Relaxed structures: TiFe2Si

In TiFe2Si, a fraction x of the Fe atoms was replaced by Ru. Every composition used one cell of 12 atoms with 6 of these sites, and the atoms and the lattice relaxed.

TiFe2Si (Fm-3m), relaxed in vdW-DF2 (VASP):
{"group": "Fm-3m", "cell": {"a": 5.783}, "sites": [["Fe", "8c", 0.25, 0.25, 0.25], ["Si", "4b", 0, 0, 0.5], ["Ti", "4a", 0, 0, 0]]}

TiFe2Si (Fm-3m), relaxed in rev-vdW-DF2 (VASP):
{"group": "Fm-3m", "cell": {"a": 5.662}, "sites": [["Fe", "8c", 0.25, 0.25, 0.25], ["Si", "4b", 0, 0, 0.5], ["Ti", "4a", 0, 0, 0]]}

TiFe2Si (Fm-3m), relaxed in r2SCAN+rVV10 (our DFT code):
{"group": "Fm-3m", "cell": {"a": 5.633}, "sites": [["Fe", "8c", 0.25, 0.25, 0.25], ["Si", "4b", 0, 0, 0.5], ["Ti", "4a", 0, 0, 0]]}

TiFe2Si (Fm-3m), relaxed in HISS+SOC (our DFT code):
{"group": "Fm-3m", "cell": {"a": 5.596}, "sites": [["Fe", "8c", 0.25, 0.25, 0.25], ["Si", "4b", 0, 0, 0.5], ["Ti", "4a", 0, 0, 0]]}

Ti3Fe5RuSi3 (Imm2), relaxed in PBEsol (our DFT code):
{"group": "Imm2", "cell": {"a": 4.021, "b": 12.061, "c": 5.693}, "sites": [["Fe", "2b", 0, 0.5, 0.7512], ["Fe", "4d", 0, 0.1667, 0.25], ["Fe", "4d", 0, 0.1675, 0.7493], ["Ru", "2b", 0, 0.5, 0.2499], ["Si", "2a", 0, 0, 0.4938], ["Si", "4d", 0, 0.3309, 0.5029], ["Ti", "2a", 0, 0, 0.0097], ["Ti", "4d", 0, 0.33, 0.9955]]}

Ti3Fe5RuSi3 (Imm2), relaxed in rev-vdW-DF2 (VASP):
{"group": "Imm2", "cell": {"a": 4.046, "b": 12.137, "c": 5.729}, "sites": [["Fe", "2b", 0, 0.5, 0.7513], ["Fe", "4d", 0, 0.1667, 0.25], ["Fe", "4d", 0, 0.1675, 0.7493], ["Ru", "2b", 0, 0.5, 0.25], ["Si", "2a", 0, 0, 0.4937], ["Si", "4d", 0, 0.3309, 0.5029], ["Ti", "2a", 0, 0, 0.0097], ["Ti", "4d", 0, 0.3301, 0.9955]]}

Ti3Fe5RuSi3 (Imm2), relaxed in r2SCAN+rVV10 (our DFT code):
{"group": "Imm2", "cell": {"a": 4.026, "b": 12.077, "c": 5.7}, "sites": [["Fe", "2b", 0, 0.5, 0.7514], ["Fe", "4d", 0, 0.1667, 0.25], ["Fe", "4d", 0, 0.1677, 0.7492], ["Ru", "2b", 0, 0.5, 0.2501], ["Si", "2a", 0, 0, 0.494], ["Si", "4d", 0, 0.3309, 0.5028], ["Ti", "2a", 0, 0, 0.0094], ["Ti", "4d", 0, 0.3302, 0.9956]]}

Ti3Fe5RuSi3 (Imm2), relaxed in HISS+SOC (our DFT code):
{"group": "Imm2", "cell": {"a": 4.003, "b": 12.008, "c": 5.667}, "sites": [["Fe", "2b", 0, 0.5, 0.7518], ["Fe", "4d", 0, 0.167, 0.25], ["Fe", "4d", 0, 0.1677, 0.749], ["Ru", "2b", 0, 0.5, 0.2502], ["Si", "2a", 0, 0, 0.4954], ["Si", "4d", 0, 0.3312, 0.5021], ["Ti", "2a", 0, 0, 0.0103], ["Ti", "4d", 0, 0.33, 0.9951]]}

Ti3Fe2Ru4Si3 (Imm2), relaxed in PBEsol (our DFT code):
{"group": "Imm2", "cell": {"a": 4.135, "b": 12.401, "c": 5.851}, "sites": [["Fe", "4d", 0, 0.1665, 0.75], ["Ru", "2b", 0, 0.5, 0.2487], ["Ru", "2b", 0, 0.5, 0.7499], ["Ru", "4d", 0, 0.1673, 0.2507], ["Si", "2a", 0, 0, 0.5049], ["Si", "4d", 0, 0.3314, 0.4978], ["Ti", "2a", 0, 0, 0.992], ["Ti", "4d", 0, 0.3306, 0.0037]]}

Ti3Fe2Ru4Si3 (Imm2), relaxed in vdW-DF2 (VASP):
{"group": "Imm2", "cell": {"a": 4.258, "b": 12.769, "c": 6.026}, "sites": [["Fe", "4d", 0, 0.1664, 0.2499], ["Ru", "2b", 0, 0.5, 0.2503], ["Ru", "2b", 0, 0.5, 0.7515], ["Ru", "4d", 0, 0.1676, 0.7491], ["Si", "2a", 0, 0, 0.4943], ["Si", "4d", 0, 0.3312, 0.5025], ["Ti", "2a", 0, 0, 0.0079], ["Ti", "4d", 0, 0.3306, 0.9964]]}

Ti3Fe2Ru4Si3 (Imm2), relaxed in rev-vdW-DF2 (VASP):
{"group": "Imm2", "cell": {"a": 4.161, "b": 12.478, "c": 5.888}, "sites": [["Fe", "4d", 0, 0.1665, 0.2499], ["Ru", "2b", 0, 0.5, 0.2501], ["Ru", "2b", 0, 0.5, 0.7513], ["Ru", "4d", 0, 0.1673, 0.7492], ["Si", "2a", 0, 0, 0.495], ["Si", "4d", 0, 0.3314, 0.5023], ["Ti", "2a", 0, 0, 0.0079], ["Ti", "4d", 0, 0.3306, 0.9964]]}

Ti3Fe2Ru4Si3 (Imm2), relaxed in r2SCAN+rVV10 (our DFT code):
{"group": "Imm2", "cell": {"a": 4.142, "b": 12.422, "c": 5.861}, "sites": [["Fe", "4d", 0, 0.1665, 0.7501], ["Ru", "2b", 0, 0.5, 0.2487], ["Ru", "2b", 0, 0.5, 0.7498], ["Ru", "4d", 0, 0.1675, 0.2507], ["Si", "2a", 0, 0, 0.505], ["Si", "4d", 0, 0.3314, 0.4978], ["Ti", "2a", 0, 0, 0.9926], ["Ti", "4d", 0, 0.3308, 0.0034]]}

Ti3Fe2Ru4Si3 (Imm2), relaxed in HISS+SOC (our DFT code):
{"group": "Imm2", "cell": {"a": 4.123, "b": 12.365, "c": 5.835}, "sites": [["Fe", "4d", 0, "1/6", 0.25], ["Ru", "2b", 0, 0.5, 0.2502], ["Ru", "2b", 0, 0.5, 0.7513], ["Ru", "4d", 0, 0.1676, 0.7493], ["Si", "2a", 0, 0, 0.4958], ["Si", "4d", 0, 0.3317, 0.5019], ["Ti", "2a", 0, 0, 0.0068], ["Ti", "4d", 0, 0.331, 0.9968]]}

Ti3FeRu5Si3 (Imm2), relaxed in PBEsol (our DFT code):
{"group": "Imm2", "cell": {"a": 4.168, "b": 12.498, "c": 5.897}, "sites": [["Fe", "2b", 0, 0.5, 0.2499], ["Ru", "2b", 0, 0.5, 0.7485], ["Ru", "4d", 0, 0.1659, 0.7507], ["Ru", "4d", 0, 0.1668, 0.25], ["Si", "2a", 0, 0, 0.5048], ["Si", "4d", 0, 0.3355, 0.4973], ["Ti", "2a", 0, 0, 0.9926], ["Ti", "4d", 0, 0.3363, 0.0041]]}

Ti3FeRu5Si3 (Imm2), relaxed in rev-vdW-DF2 (VASP):
{"group": "Imm2", "cell": {"a": 4.193, "b": 12.575, "c": 5.933}, "sites": [["Fe", "2b", 0, 0.5, 0.2499], ["Ru", "2b", 0, 0.5, 0.7485], ["Ru", "4d", 0, 0.166, 0.7507], ["Ru", "4d", 0, 0.1668, 0.2501], ["Si", "2a", 0, 0, 0.5049], ["Si", "4d", 0, 0.3356, 0.4972], ["Ti", "2a", 0, 0, 0.9927], ["Ti", "4d", 0, 0.3362, 0.004]]}

Ti3FeRu5Si3 (Imm2), relaxed in r2SCAN+rVV10 (our DFT code):
{"group": "Imm2", "cell": {"a": 4.174, "b": 12.52, "c": 5.907}, "sites": [["Fe", "2a", 0, 0, 0.7501], ["Ru", "2a", 0, 0, 0.2515], ["Ru", "4d", 0, 0.3331, 0.7499], ["Ru", "4d", 0, 0.3343, 0.2493], ["Si", "2b", 0, 0.5, 0.495], ["Si", "4d", 0, 0.1645, 0.5028], ["Ti", "2b", 0, 0.5, 0.0068], ["Ti", "4d", 0, 0.164, 0.9963]]}

Ti3FeRu5Si3 (Imm2), relaxed in HISS+SOC (our DFT code):
{"group": "Imm2", "cell": {"a": 4.153, "b": 12.455, "c": 5.877}, "sites": [["Fe", "2b", 0, 0.5, 0.25], ["Ru", "2b", 0, 0.5, 0.7485], ["Ru", "4d", 0, 0.1656, 0.7507], ["Ru", "4d", 0, 0.1668, 0.2501], ["Si", "2a", 0, 0, 0.5041], ["Si", "4d", 0, 0.3352, 0.4977], ["Ti", "2a", 0, 0, 0.9935], ["Ti", "4d", 0, 0.3357, 0.0034]]}

TiRu2Si (Fm-3m), relaxed in vdW-DF2 (VASP):
{"group": "Fm-3m", "cell": {"a": 6.117}, "sites": [["Ru", "8c", 0.25, 0.25, 0.25], ["Si", "4b", 0, 0, 0.5], ["Ti", "4a", 0, 0, 0]]}

TiRu2Si (Fm-3m), relaxed in rev-vdW-DF2 (VASP):
{"group": "Fm-3m", "cell": {"a": 5.973}, "sites": [["Ru", "8c", 0.25, 0.25, 0.25], ["Si", "4b", 0, 0, 0.5], ["Ti", "4a", 0, 0, 0]]}

TiRu2Si (Fm-3m), relaxed in r2SCAN+rVV10 (our DFT code):
{"group": "Fm-3m", "cell": {"a": 5.947}, "sites": [["Ru", "8c", 0.25, 0.25, 0.25], ["Si", "4b", 0, 0, 0.5], ["Ti", "4a", 0, 0, 0]]}

TiRu2Si (started in Fm-3m), relaxed in HISS+SOC (our DFT code):
{"group": "I4/mmm", "cell": {"a": 4.182, "c": 5.915}, "sites": [["Ru", "4d", 0, 0.5, 0.25], ["Si", "2b", 0, 0, 0.5], ["Ti", "2a", 0, 0, 0]]}
